Relaxed structures: Im-3m Na(100) on I4/mmm Y2BiO2(001)

4 cells of Na(100) on 5 of Y2BiO2(001), with [010] along [2-10]; the film is strained by +3.0% and +3.0% in the plane and −3.3% along its normal. The learned potential PET-MAD placed the film on the substrate, for up to three pairs of terminations. DFT then relaxed up to 6 Å on each side of the interface, with the rest of the substrate held and the rest of the film rigid, and the same atoms of each slab alone.

The interface (Bi10Na24O20Y20), relaxed in r2SCAN+rVV10:
74
Lattice="3.8552 7.7103 0 -7.7103 3.8552 0 0 0 35.84" pbc="T T F"
Y -1.931 1.931 6.677
Y -5.786 5.787 6.677
Y -1.931 5.787 6.677
Y 1.924 5.787 6.677
Y -1.931 9.642 6.677
O -3.859 1.931 7.646
O -0.004 1.931 7.646
O -5.785 3.858 7.649
O -1.929 3.858 7.649
O 1.926 3.858 7.649
O -3.859 5.787 7.646
O -0.004 5.787 7.646
O -1.929 7.713 7.649
O 1.926 7.713 7.649
O -3.859 9.642 7.646
Y -3.86 3.856 8.873
Y -0.005 3.856 8.873
Y -3.86 7.712 8.873
Y -0.005 7.712 8.873
Y 3.85 7.712 8.873
Bi -1.928 1.928 10.935
Bi -5.783 5.783 10.935
Bi -1.928 5.783 10.935
Bi 1.928 5.783 10.935
Bi -1.928 9.638 10.935
Y -0.003 0.016 13.133
Y -3.852 3.851 13.134
Y -0.011 3.858 13.133
Y -3.856 7.716 13.119
Y 0.009 7.72 13.134
O -3.849 1.928 14.25
O -0.008 1.94 14.248
O -5.783 3.861 14.214
O -1.934 3.854 14.25
O 1.922 3.86 14.209
O -3.854 5.784 14.209
O -0.001 5.789 14.214
O -1.924 7.719 14.209
O 1.933 7.724 14.248
O -3.858 9.649 14.209
Y -5.772 5.792 15.319
Y -1.931 5.802 15.32
Y 1.929 5.779 15.32
Y -1.94 9.642 15.321
Y -1.928 1.933 15.353
Bi -3.862 7.714 17.44
Bi -4.085 3.773 17.663
Bi -7.484 3.965 17.653
Bi -0.099 4.098 17.658
Bi 0.095 7.497 17.656
Na -2.349 5.723 19.274
Na 2.356 5.878 19.264
Na -5.876 6.224 19.276
Na -1.863 9.225 19.261
Na -1.929 1.935 19.533
Na -5.641 3.866 21.285
Na 0.022 5.718 21.295
Na -3.836 7.711 21.769
Na 2.899 6.984 23.129
Na 0.791 2.81 23.184
Na -2.781 4.607 23.209
Na -0.689 8.704 23.152
Na -1.874 1.916 25.484
Na -5.729 3.844 25.484
Na 0.054 5.771 25.484
Na -3.801 7.699 25.484
Na 1.006 2.865 27.495
Na -2.85 4.793 27.495
Na 2.933 6.721 27.495
Na -0.922 8.648 27.495
Na -1.886 1.905 29.514
Na -5.741 3.833 29.514
Na 0.042 5.761 29.514
Na -3.813 7.688 29.514

The strained slab of Im-3m Na(100) alone (Na24), relaxed in r2SCAN+rVV10:
24
Lattice="3.8552 7.7103 0 -7.7103 3.8552 0 0 0 24" pbc="T T F"
Na 1.013 2.884 6.63
Na -2.848 4.812 6.63
Na 2.949 6.739 6.634
Na -0.916 8.67 6.635
Na -1.879 1.922 8.717
Na -5.735 3.852 8.723
Na 0.047 5.776 8.713
Na -3.809 7.7 8.72
Na 1.009 2.888 10.841
Na -2.84 4.812 10.841
Na 2.935 6.739 10.838
Na -0.917 8.667 10.837
Na -1.88 1.921 13.011
Na -5.735 3.849 13.011
Na 0.048 5.777 13.011
Na -3.808 7.704 13.011
Na 0.999 2.87 15.022
Na -2.856 4.798 15.022
Na 2.927 6.726 15.022
Na -0.928 8.653 15.022
Na -1.892 1.911 17.041
Na -5.747 3.838 17.041
Na 0.036 5.766 17.041
Na -3.819 7.694 17.041

The interface (Bi10Na24O20Y20), relaxed in r2SCAN+rVV10:
74
Lattice="3.8552 7.7103 0 -7.7103 3.8552 0 0 0 38.4" pbc="T T F"
Bi -3.863 3.854 7.198
Bi -0.008 3.854 7.198
Bi -3.863 7.71 7.198
Bi -0.008 7.71 7.198
Bi 3.848 7.71 7.198
Y -1.938 1.928 9.662
Y -5.793 5.783 9.662
Y -1.938 5.783 9.662
Y 1.917 5.783 9.662
Y -1.938 9.638 9.662
O -0.008 1.929 10.781
O -5.791 3.856 10.781
O -1.936 3.856 10.781
O 1.919 3.856 10.781
O -3.864 5.784 10.781
O -0.009 5.784 10.781
O -1.936 7.711 10.781
O 1.919 7.711 10.781
O -3.864 9.639 10.781
O -0.008 9.639 10.781
Y -3.866 3.858 11.868
Y -0.01 3.858 11.868
Y -3.866 7.713 11.868
Y -0.01 7.713 11.868
Y 3.845 7.713 11.868
Bi -1.928 1.928 14.078
Bi -5.783 5.783 14.078
Bi -1.928 5.783 14.078
Bi 1.928 5.783 14.078
Bi -1.928 9.638 14.078
Y -0.005 0.004 16.201
Y -3.852 3.863 16.207
Y -0.009 3.864 16.205
Y -3.852 7.718 16.207
Y -0.008 7.716 16.21
O -3.861 1.936 17.383
O -0.006 1.933 17.375
O -5.785 3.86 17.376
O -1.931 3.866 17.398
O 1.924 3.863 17.373
O -3.849 5.792 17.387
O -0.008 5.789 17.392
O -1.931 7.718 17.4
O 1.923 7.715 17.377
O -3.858 9.645 17.39
Y -1.934 1.931 18.394
Y -5.785 5.789 18.377
Y -1.929 5.793 18.416
Y 1.921 5.787 18.391
Y -1.931 9.652 18.401
Na -3.885 4.054 21.246
Na 3.562 7.706 21.175
Na -0.105 7.834 21.233
Na 0.341 3.549 21.311
Na -3.844 7.8 21.639
Na -1.289 5.511 23.169
Na -2.273 1.861 23.452
Na -6.116 3.195 23.546
Na 2.151 6.164 24.674
Na 0.695 2.617 24.93
Na -1.514 8.194 25.19
Na -3.564 4.579 25.307
Na -2.494 1.563 27.09
Na -6.349 3.49 27.09
Na -0.566 5.418 27.09
Na -4.422 7.345 27.09
Na 0.385 2.512 29.101
Na -3.47 4.439 29.101
Na 2.313 6.367 29.101
Na -1.542 8.294 29.101
Na -2.506 1.552 31.12
Na -6.361 3.479 31.12
Na -0.578 5.407 31.12
Na -4.433 7.335 31.12
